Relaxed structures: Cmcm TlI(010) on P-3m1 Ge2As2Te5(0001)

4 cells of TlI(010) on 7 of Ge2As2Te5(0001), with [20-1] along [5-4-10]; the film is strained by +4.3% and +2.5% in the plane and −1.6% along its normal. The learned potential PET-MAD placed the film on the substrate, for up to three pairs of terminations. DFT then relaxed up to 6 Å on each side of the interface, with the rest of the substrate held and the rest of the film rigid, and the same atoms of each slab alone.

The interface (28 As, 28 Ge, 24 I, 70 Te and 24 Tl atoms), relaxed in r2SCAN+rVV10:
174
Lattice="-2.0555 10.6807 0 -8.222 -7.1205 0 0 0 64" pbc="T T F"
Te -8.221 -2.373 6.918
Te -4.11 -2.373 6.918
Te -6.165 1.187 6.918
Te -2.054 1.187 6.918
Te -8.221 4.747 6.918
Te -4.11 4.747 6.918
Te -2.054 8.308 6.918
As -6.166 -3.559 8.483
As -8.221 0.002 8.483
As -4.11 0.002 8.483
As 0.001 0.002 8.483
As -6.166 3.562 8.483
As -2.055 3.562 8.483
As -4.11 7.122 8.483
Te -8.218 -4.746 10.309
Te -6.162 -1.186 10.309
Te -2.051 -1.185 10.309
Te -8.218 2.375 10.309
Te -4.107 2.375 10.309
Te -6.162 5.935 10.309
Te -2.051 5.935 10.309
Ge -8.222 -2.373 12.007
Ge -4.111 -2.373 12.007
Ge -6.167 1.187 12.007
Ge -2.055 1.187 12.007
Ge -8.222 4.747 12.007
Ge -4.111 4.747 12.007
Ge -2.055 8.307 12.007
Te -6.167 -3.56 13.78
Te -8.222 0 13.78
Te -4.111 0 13.78
Te 0 0 13.78
Te -6.167 3.56 13.78
Te -2.055 3.56 13.78
Te -4.111 7.12 13.78
Ge -8.222 -4.747 15.554
Ge -6.167 -1.187 15.554
Ge -2.055 -1.187 15.554
Ge -8.222 2.374 15.554
Ge -4.111 2.373 15.554
Ge -6.167 5.934 15.554
Ge -2.055 5.934 15.554
Te -8.222 -2.373 17.255
Te -4.111 -2.373 17.255
Te -6.167 1.187 17.255
Te -2.055 1.187 17.255
Te -8.222 4.747 17.255
Te -4.111 4.747 17.255
Te -2.055 8.307 17.255
As -6.167 -3.56 19.121
As -8.222 0 19.121
As -4.111 0 19.121
As 0 0 19.121
As -6.167 3.56 19.121
As -2.055 3.56 19.121
As -4.111 7.12 19.121
Te -8.222 -4.747 20.655
Te -6.167 -1.187 20.655
Te -2.055 -1.187 20.655
Te -8.222 2.374 20.655
Te -4.111 2.373 20.655
Te -6.167 5.934 20.655
Te -2.055 5.934 20.655
Te -8.222 -2.373 23.79
Te -4.111 -2.373 23.79
Te -6.167 1.187 23.79
Te -2.055 1.187 23.79
Te -8.222 4.747 23.79
Te -4.111 4.747 23.79
Te -2.055 8.307 23.79
As -6.167 -3.56 25.324
As -8.222 0 25.324
As -4.111 0 25.324
As 0 0 25.324
As -6.167 3.56 25.324
As -2.055 3.56 25.324
As -4.111 7.12 25.324
Te -8.222 -4.747 27.191
Te -6.167 -1.187 27.191
Te -2.055 -1.187 27.191
Te -8.222 2.374 27.191
Te -4.111 2.373 27.191
Te -6.167 5.934 27.191
Te -2.055 5.934 27.191
Ge -8.222 -2.373 28.892
Ge -4.111 -2.373 28.892
Ge -6.167 1.187 28.892
Ge -2.055 1.187 28.892
Ge -8.222 4.747 28.892
Ge -4.111 4.747 28.892
Ge -2.055 8.307 28.892
Te -6.167 -3.56 30.665
Te -8.222 0 30.665
Te -4.111 0 30.665
Te 0 0 30.665
Te -6.167 3.56 30.665
Te -2.055 3.56 30.665
Te -4.111 7.12 30.665
Ge -8.222 -4.747 32.439
Ge -6.167 -1.187 32.439
Ge -2.055 -1.187 32.439
Ge -8.222 2.374 32.439
Ge -4.111 2.373 32.439
Ge -6.167 5.934 32.439
Ge -2.055 5.934 32.439
Te -8.22 -2.358 34.147
Te -4.107 -2.372 34.145
Te -2.053 1.204 34.129
Te -6.173 1.179 34.154
Te -8.222 4.746 34.173
Te -4.115 4.728 34.154
Te -2.057 8.3 34.164
As -6.181 -3.586 36.017
As -8.245 -0.008 35.999
As -4.14 -0.042 35.997
As -2.089 3.521 36
As -6.174 3.583 36.003
As -4.099 7.141 36.04
As -10.269 3.564 36.051
Te -6.146 -1.167 37.546
Te -4.091 2.366 37.544
Te -6.182 5.931 37.549
Te -8.212 -4.742 37.568
Te -2.066 -1.212 37.569
Te -8.245 2.405 37.561
Te -2.062 5.938 37.565
Tl -4.318 -0.854 40.776
Tl -9.527 0.892 40.757
Tl -2.802 3.636 40.769
Tl -7.995 5.317 40.765
I -7.717 -2.224 41.025
I -1.016 0.486 41.049
I -6.149 2.238 41.029
I -4.59 6.719 41.06
I -4.373 -0.884 44.033
I -9.505 0.899 44.02
I -2.83 3.567 44.026
I -7.964 5.35 44.021
Tl -7.718 -2.221 44.335
Tl -6.174 2.232 44.331
Tl -1.031 0.454 44.355
Tl -4.627 6.684 44.36
Tl -5.146 -3.111 47.034
Tl -3.604 1.339 47.034
Tl -8.743 3.119 47.034
Tl -2.062 5.789 47.034
I -8.482 -4.443 47.372
I -6.94 0.008 47.372
I -5.398 4.458 47.372
I -3.857 8.908 47.372
I -5.142 -3.109 50.338
I -3.6 1.342 50.338
I -8.739 3.122 50.338
I -2.059 5.792 50.338
Tl -8.485 -4.445 50.674
Tl -6.943 0.005 50.674
Tl -5.402 4.455 50.674
Tl -3.86 8.906 50.674
Tl -4.385 -0.889 53.446
Tl -9.524 0.891 53.446
Tl -2.844 3.561 53.446
Tl -7.983 5.341 53.446
I -7.714 -2.22 53.702
I -1.034 0.45 53.702
I -6.172 2.231 53.702
I -4.631 6.681 53.702
I -4.377 -0.878 56.755
I -9.516 0.902 56.755
I -2.835 3.572 56.755
I -7.974 5.352 56.755
Tl -7.718 -2.219 56.989
Tl -1.038 0.451 56.989
Tl -6.176 2.231 56.989
Tl -4.635 6.681 56.989

The strained slab of Cmcm TlI(010) alone (24 I and 24 Tl atoms), relaxed in r2SCAN+rVV10:
48
Lattice="-2.0555 10.6807 0 -8.222 -7.1205 0 0 0 30.24" pbc="T T F"
Tl -4.383 -0.889 7.037
Tl -9.522 0.891 7.037
Tl -2.841 3.561 7.037
Tl -7.98 5.341 7.037
I -7.724 -2.221 7.256
I -1.044 0.45 7.255
I -6.182 2.23 7.256
I -4.641 6.68 7.256
I -4.38 -0.888 10.278
I -9.519 0.892 10.278
I -2.839 3.562 10.277
I -7.977 5.343 10.278
Tl -7.722 -2.224 10.552
Tl -1.041 0.447 10.552
Tl -6.181 2.227 10.552
Tl -4.639 6.677 10.552
Tl -5.149 -3.118 13.297
Tl -3.608 1.332 13.297
Tl -8.746 3.112 13.297
Tl -2.066 5.782 13.297
I -8.485 -4.45 13.635
I -6.944 0.001 13.635
I -5.402 4.451 13.635
I -3.86 8.901 13.635
I -5.145 -3.116 16.601
I -3.604 1.335 16.601
I -8.743 3.115 16.601
I -2.062 5.785 16.601
Tl -8.489 -4.452 16.937
Tl -6.947 -0.002 16.937
Tl -5.405 4.449 16.937
Tl -3.864 8.899 16.937
Tl -4.389 -0.896 19.709
Tl -9.528 0.884 19.709
Tl -2.847 3.554 19.709
Tl -7.986 5.334 19.709
I -7.718 -2.227 19.966
I -1.037 0.444 19.966
I -6.176 2.224 19.966
I -4.634 6.674 19.966
I -4.38 -0.885 23.019
I -9.519 0.895 23.019
I -2.839 3.565 23.019
I -7.978 5.345 23.019
Tl -7.721 -2.226 23.252
Tl -1.041 0.444 23.252
Tl -6.18 2.224 23.252
Tl -4.638 6.674 23.252
